Relaxed point defects in Cd5TeS4 (I-4m2)

Each is one defect in a periodic cell, named by the atoms that it adds and removes. Nearby atoms may have rearranged, and its site needn't be the most stable one. Unless it was free, the lattice is the bulk crystal's, which may come from another functional.

Cd in place of one Te atom (Cd26S20Te4, charge +4), relaxed in r2SCAN+rVV10:
50
Lattice="8.5118 4.2559 0 4.2559 -8.5118 0 2.128 2.128 -14.7691" pbc="T T T"
Cd 10.649 6.344 -14.757
S 10.635 0.036 -13.488
S 6.468 -4.262 -13.408
S 10.69 -4.246 -13.398
S 6.489 -0.019 -13.359
S 10.643 4.248 -13.291
Cd 12.785 0.015 -12.317
Cd 4.334 0.101 -12.168
Cd 8.581 -4.311 -12.068
Cd 8.624 0.1 -12.021
Cd 8.484 4.097 -12.039
S 8.64 -2.129 -10.73
S 12.726 -2.034 -10.576
S 4.429 2.106 -10.604
S 4.212 -2.188 -10.542
S 8.527 2.123 -10.469
Cd 6.508 -1.786 -9.615
Cd 2.238 1.769 -9.609
Cd 4.242 -4.253 -9.068
Cd 10.476 -2.255 -9.061
Cd 6.438 1.919 -9.032
Cd 10.512 2.432 -8.98
Te 10.388 -4.386 -7.365
Te 6.497 -0.319 -7.326
Te 10.664 0.06 -7.302
Te 2.081 0.367 -7.282
Cd 4.297 0.01 -5.638
Cd 8.334 4.266 -5.646
Cd 8.399 0.015 -5.315
Cd 8.73 -4.267 -5.183
Cd 3.958 -4.264 -5.12
S 4.293 -2.047 -4.167
S 8.54 2.204 -4.191
S 4.26 -6.469 -4.138
S 4.263 2.039 -4.135
S 8.549 -2.107 -4.041
Cd 6.393 -6.444 -2.716
Cd 2.146 -2.058 -2.747
Cd 6.373 -2.128 -2.674
Cd 6.417 2.12 -2.74
Cd 10.701 -2.127 -2.614
S 6.405 -4.291 -1.422
S 10.665 -4.289 -1.358
S 6.416 0.016 -1.378
S 10.697 0.065 -1.389
S 2.152 -0.012 -1.313
Cd 8.556 0.068 -0.057
Cd 8.511 -4.268 -0.042
Cd 4.315 -4.246 -0.023
Cd 4.304 -0.01 0

Cd in place of one Te atom (Cd26S20Te4, charge +3, atomic moments summing to 0.5 μB), relaxed in r2SCAN+rVV10:
50
Lattice="8.5118 4.2559 0 4.2559 -8.5118 0 2.128 2.128 -14.7691" pbc="T T T"
Cd 6.414 -2.122 -14.763
Cd 6.407 2.113 -14.762
Cd 10.635 6.365 -14.744
S 10.608 0.015 -13.463
S 6.396 -4.258 -13.374
S 10.679 -4.247 -13.403
S 6.423 -0.01 -13.355
S 10.629 4.256 -13.311
Cd 12.722 0.01 -12.172
Cd 8.555 -4.289 -12.082
Cd 4.287 0.005 -12.061
Cd 8.559 0.073 -12.013
Cd 8.485 4.21 -11.993
S 8.6 -2.138 -10.695
S 4.204 -2.182 -10.55
S 12.721 -2.051 -10.559
S 4.384 2.118 -10.624
S 8.505 2.139 -10.517
Cd 6.509 -6.477 -9.425
Cd 6.509 -2.078 -9.421
Cd 10.555 -2.217 -9.137
Cd 6.414 1.941 -9.098
Cd 10.569 2.381 -9.114
Cd 4.717 -4.264 -8.724
Te 10.403 -4.357 -7.405
Te 6.47 -0.269 -7.363
Te 10.714 0.064 -7.405
Te 2.081 0.274 -7.336
Cd 4.281 0.016 -5.651
Cd 8.355 4.256 -5.673
Cd 8.487 0.014 -5.471
Cd 3.953 -4.258 -5.194
Cd 8.754 -4.257 -5.224
S 4.253 -6.456 -4.167
S 4.281 -2.056 -4.177
S 8.54 2.174 -4.229
S 8.542 -2.084 -4.094
S 4.258 2.056 -4.149
Cd 2.126 -2.07 -2.753
Cd 6.431 2.1 -2.762
Cd 6.383 -6.422 -2.728
Cd 6.382 -2.124 -2.701
Cd 10.682 -2.12 -2.644
S 6.381 -4.277 -1.415
S 10.659 -4.291 -1.388
S 6.4 0.008 -1.379
S 10.671 0.055 -1.387
S 2.131 -0.003 -1.337
Cd 8.511 -4.27 -0.043
Cd 8.533 0.051 -0.021

One interstitial Cd atom (Cd51S40Te10, charge +2), relaxed in r2SCAN+rVV10:
101
Lattice="12.7678 -4.2559 0 -4.2559 -12.7678 0 2.128 2.128 -14.7691" pbc="T T T"
Cd 14.885 -2.136 -14.751
Cd 10.627 -10.635 -14.736
Cd 2.13 -6.375 -14.735
S 6.386 -12.779 -13.385
S 10.633 -12.774 -13.37
S 2.121 -8.523 -13.381
S 6.356 -8.523 -13.382
S 10.642 -8.487 -13.362
S 6.381 -4.254 -13.438
S 10.659 -4.271 -13.364
S 2.116 -4.236 -13.351
S 2.126 -0.014 -13.357
S 6.403 0.006 -13.399
Cd 8.491 -4.206 -12.052
Cd 4.261 -12.768 -11.995
Cd 8.502 -12.756 -11.995
Cd 8.486 -8.562 -12.03
Cd -0.002 -8.532 -11.999
Cd 4.241 -8.522 -11.985
Cd 4.282 -4.3 -12.039
Cd 12.773 -4.277 -11.972
Cd -0.01 -4.236 -11.973
Cd 4.284 0.053 -12.029
S 8.361 -6.376 -10.681
S 4.407 -2.129 -10.673
S 8.529 -14.903 -10.6
S 0.001 -10.64 -10.561
S 4.255 -10.648 -10.584
S 8.511 -10.641 -10.567
S -0.02 -6.381 -10.607
S 4.212 -6.381 -10.585
S 8.55 -2.135 -10.586
S 12.767 -6.384 -10.468
Cd 10.407 -6.382 -9.331
Cd 2.356 -2.134 -9.33
Cd 6.372 -10.683 -9.171
Cd 10.649 -10.671 -9.197
Cd -2.137 -10.616 -9.191
Cd 2.141 -10.604 -9.168
Cd 2.079 -6.395 -9.208
Cd 10.682 -2.122 -9.209
Cd 6.303 -6.406 -9.148
Cd 6.464 -2.108 -9.14
Te 6.352 -12.816 -7.381
Te 2.08 -12.741 -7.383
Te -2.128 -8.514 -7.378
Te 2.156 -8.469 -7.382
Te 6.428 -8.541 -7.394
Te 10.656 -8.499 -7.391
Cd 12.767 -6.384 -7.401
Te 6.383 -4.259 -7.391
Te 10.652 -4.274 -7.386
Te 2.114 -4.242 -7.384
Te 2.111 -0.018 -7.383
Cd 0.007 -12.812 -5.554
Cd 4.213 -12.758 -5.597
Cd 8.488 -12.695 -5.623
Cd 0.021 -8.591 -5.621
Cd 4.296 -8.523 -5.602
Cd 8.501 -8.468 -5.562
Cd 8.484 -4.266 -5.574
Cd 4.282 -4.248 -5.573
Cd -0.002 -4.474 -5.443
Cd 12.767 -4.035 -5.443
S -0.001 -2.126 -4.298
S -0.014 -10.679 -4.181
S 4.254 -10.639 -4.187
S 8.518 -10.603 -4.189
S 4.256 -6.386 -4.204
S 8.516 -6.367 -4.168
S 4.253 -2.149 -4.164
S 8.519 -2.13 -4.203
S 8.512 -14.755 -4.094
S -0.001 -6.526 -4.1
Cd 2.128 -10.641 -2.784
Cd 6.38 -10.643 -2.785
Cd 6.368 -6.38 -2.771
Cd 10.658 -6.378 -2.797
Cd 2.109 -2.126 -2.798
Cd 6.405 -2.139 -2.774
Cd 6.336 -14.868 -2.729
Cd 10.596 -10.657 -2.73
Cd -2.09 -10.626 -2.717
Cd 2.178 -6.413 -2.739
S -2.149 -12.787 -1.396
S 2.124 -12.773 -1.412
S 6.377 -12.743 -1.364
S 2.12 -8.533 -1.371
S 6.392 -8.514 -1.403
S 10.655 -8.497 -1.408
S 2.11 -4.25 -1.42
S 6.397 -4.26 -1.387
S 10.654 -4.263 -1.408
S -2.133 -8.508 -1.342
Cd 0.001 -12.766 -0.023
Cd 4.231 -12.777 0
Cd 4.269 -8.54 -0.014
Cd 8.517 -8.506 -0.019
Cd 0.004 -4.257 0.001
Cd 8.529 -4.273 0.001
Cd 4.246 -4.235 -0.032

One Te vacancy (Cd50S40Te9, charge -2), relaxed in r2SCAN+rVV10:
99
Lattice="12.7678 -4.2559 0 -4.2559 -12.7678 0 2.128 2.128 -14.7691" pbc="T T T"
Cd 6.382 -10.644 -14.754
Cd 10.65 -10.646 -14.761
Cd 6.402 -2.14 -14.764
Cd 10.627 -14.892 -14.735
Cd 6.368 -6.363 -14.741
S 6.355 -12.777 -13.368
S 2.145 -8.518 -13.381
S 6.364 -8.505 -13.362
S 10.644 -8.502 -13.371
S 2.14 -4.254 -13.383
S 10.615 -4.259 -13.366
S 2.118 -0.01 -13.35
S 6.401 -0.013 -13.362
S 10.633 -12.764 -13.349
S 6.381 -4.245 -13.312
Cd 8.508 -8.552 -11.964
Cd 0.015 -4.264 -11.955
Cd 4.261 0.037 -11.955
Cd 4.252 -12.753 -11.922
Cd 8.484 -12.781 -11.932
Cd 0.022 -8.5 -11.94
Cd 4.247 -8.529 -11.936
Cd 4.226 -4.25 -11.918
Cd 8.526 -4.261 -11.906
Cd 12.743 -4.251 -11.94
S 8.525 -14.915 -10.563
S 0.01 -10.633 -10.565
S 8.493 -10.643 -10.566
S -0.016 -6.365 -10.573
S 4.251 -10.637 -10.491
S 4.216 -6.393 -10.522
S 8.51 -6.423 -10.541
S 12.762 -6.389 -10.543
S 4.249 -2.096 -10.538
S 8.545 -2.12 -10.509
Cd 10.627 -11.419 -9.074
Cd 6.425 -10.742 -9.103
Cd 2.079 -10.541 -9.102
Cd -2.122 -9.857 -9.066
Cd 10.643 -6.693 -9.104
Cd 6.374 -6.438 -9.133
Cd 2.056 -6.339 -9.106
Cd 10.707 -2.176 -9.098
Cd 6.383 -2.08 -9.125
Cd 2.114 -1.826 -9.104
Te 10.56 -8.97 -7.478
Te 2.197 0.452 -7.48
Te 10.691 -4.437 -7.419
Te 6.381 -4.26 -7.377
Te 2.066 -4.081 -7.42
Te 6.838 -12.839 -7.275
Te 2.303 -12.719 -7.336
Te 6.205 -8.564 -7.339
Te 1.666 -8.442 -7.279
Cd 4.561 -12.762 -5.65
Cd 9.291 -12.781 -5.681
Cd 0.043 -12.7 -5.655
Cd 8.461 -8.583 -5.652
Cd -0.785 -8.515 -5.684
Cd 3.946 -8.524 -5.656
Cd -0.111 -4.299 -5.652
Cd 12.868 -4.214 -5.652
Cd 8.564 -4.263 -5.627
Cd 4.196 -4.248 -5.631
S -0.002 -2.128 -4.262
S 8.511 -14.912 -4.19
S 8.489 -10.657 -4.188
S 0.016 -10.629 -4.186
S 4.258 -10.642 -4.216
S -0.007 -6.373 -4.198
S 4.218 -6.388 -4.226
S 8.523 -6.422 -4.24
S 4.242 -2.092 -4.241
S 8.548 -2.129 -4.215
Cd 6.376 -6.412 -2.854
Cd 6.421 -14.898 -2.789
Cd -2.121 -10.668 -2.818
Cd 2.124 -10.655 -2.813
Cd 6.388 -10.627 -2.805
Cd 10.627 -10.621 -2.825
Cd 2.087 -6.376 -2.807
Cd 10.655 -6.376 -2.821
Cd 2.11 -2.126 -2.822
Cd 6.386 -2.113 -2.846
S -2.142 -12.792 -1.377
S 2.134 -12.785 -1.397
S 6.377 -12.761 -1.384
S -2.131 -8.513 -1.408
S 2.139 -8.511 -1.401
S 6.361 -8.496 -1.385
S 10.641 -8.49 -1.393
S 6.375 -4.266 -1.45
S 10.627 -4.269 -1.383
S 2.143 -4.243 -1.393
Cd -0.001 -12.779 -0.002
Cd -0.005 -8.518 -0.017
Cd 8.507 -8.51 -0.006
Cd 8.484 -4.26 -0.003
Cd 0.005 -4.246 -0.002

One Cd vacancy (Cd49S40Te10, charge -2), relaxed in r2SCAN+rVV10:
99
Lattice="12.7678 -4.2559 0 -4.2559 -12.7678 0 2.128 2.128 -14.7691" pbc="T T T"
Cd 2.113 -6.39 -14.757
Cd 10.656 -6.38 -14.756
Cd 6.373 -2.12 -14.757
Cd 10.649 -2.123 -14.753
Cd 10.646 -10.664 -14.742
Cd -2.122 -10.638 -14.729
Cd 2.118 -10.636 -14.75
Cd 2.126 -2.108 -14.736
S 6.396 -12.765 -13.362
S 2.115 -8.509 -13.356
S 6.389 -8.516 -13.368
S 10.648 -8.514 -13.371
S 2.12 -4.257 -13.368
S 6.379 -4.26 -13.37
S 10.653 -4.255 -13.364
S 6.37 0.001 -13.362
S 10.642 -12.769 -13.34
S 2.128 0.002 -13.344
Cd 4.255 -12.767 -11.977
Cd 4.248 -8.524 -11.969
Cd 8.522 -8.538 -11.956
Cd 4.245 -4.231 -11.954
Cd 8.521 -4.245 -11.972
Cd 8.516 -12.869 -11.887
Cd -0.006 -8.605 -11.879
Cd -0.002 -4.258 -11.93
Cd 12.774 -4.161 -11.883
Cd 4.251 0.102 -11.887
S 8.531 -10.657 -10.568
S 4.278 -10.644 -10.561
S -0.008 -6.394 -10.566
S 4.255 -6.381 -10.574
S 8.517 -6.386 -10.576
S 12.776 -6.373 -10.571
S 4.239 -2.111 -10.57
S 8.491 -2.125 -10.564
S 8.579 -14.898 -10.451
S -0.066 -10.639 -10.449
Cd 6.412 -10.685 -9.15
Cd 2.089 -10.632 -9.199
Cd 6.386 -6.383 -9.161
Cd 6.358 -2.084 -9.151
Cd 10.679 -2.138 -9.2
Cd 10.644 -10.822 -9.073
Cd 2.112 -6.373 -9.148
Cd 10.659 -6.395 -9.148
Cd 2.123 -1.949 -9.076
Te -2.136 -8.87 -7.6
Te 2.133 0.356 -7.604
Te 6.391 -12.795 -7.351
Te 10.642 -8.574 -7.407
Te 2.109 -8.503 -7.366
Te 6.376 -8.523 -7.38
Te 10.66 -4.266 -7.366
Te 2.131 -4.193 -7.406
Te 6.393 -4.245 -7.379
Te 2.12 -12.742 -7.349
Cd -0.169 -12.784 -5.711
Cd 8.679 -12.749 -5.71
Cd -0.175 -8.495 -5.719
Cd 12.943 -4.269 -5.72
Cd 4.256 -12.768 -5.604
Cd 4.233 -8.508 -5.606
Cd 8.526 -8.511 -5.611
Cd 0.002 -4.252 -5.616
Cd 8.535 -4.255 -5.605
Cd 4.244 -4.248 -5.606
S 8.528 -14.897 -4.244
S 8.526 -10.653 -4.213
S -0.018 -10.637 -4.244
S 4.254 -10.635 -4.178
S -0.011 -6.397 -4.223
S 4.256 -6.377 -4.181
S 8.518 -6.387 -4.182
S 0.016 -2.109 -4.222
S 4.244 -2.108 -4.207
S 8.516 -2.131 -4.174
Cd 6.431 -14.9 -2.824
Cd 6.402 -10.656 -2.806
Cd -2.129 -10.643 -2.831
Cd 2.082 -10.639 -2.829
Cd 10.644 -10.64 -2.798
Cd 2.103 -6.393 -2.805
Cd 6.388 -6.381 -2.777
Cd 10.67 -6.367 -2.802
Cd 2.125 -2.123 -2.791
Cd 6.37 -2.112 -2.799
S -2.133 -12.761 -1.394
S 2.122 -12.755 -1.394
S 6.394 -12.777 -1.397
S -2.134 -8.516 -1.402
S 2.118 -8.518 -1.397
S 6.392 -8.522 -1.394
S 10.651 -8.504 -1.403
S 2.118 -4.262 -1.398
S 6.381 -4.246 -1.389
S 10.651 -4.249 -1.391
Cd 4.26 -12.778 0.001
Cd 4.251 -8.518 0.001
